Relaxed crystal structures

PbSnTeSe (R3m), relaxed in HSEsol:
{"group": "R3m", "cell": {"a": 4.378, "c": 21.49}, "sites": [["Pb", "3a", 0, 0, 0], ["Sn", "3a", 0, 0, 0.4886], ["Te", "3a", 0, 0, 0.2367], ["Se", "3a", 0, 0, 0.7414]]}

MgCdTeSe (R3m), relaxed in HSE06+D3:
{"group": "R3m", "cell": {"a": 4.361, "c": 21.372}, "sites": [["Mg", "3a", 0, 0, 0], ["Cd", "3a", 0, 0, 0.4861], ["Te", "3a", 0, 0, 0.8712], ["Se", "3a", 0, 0, 0.3634]]}
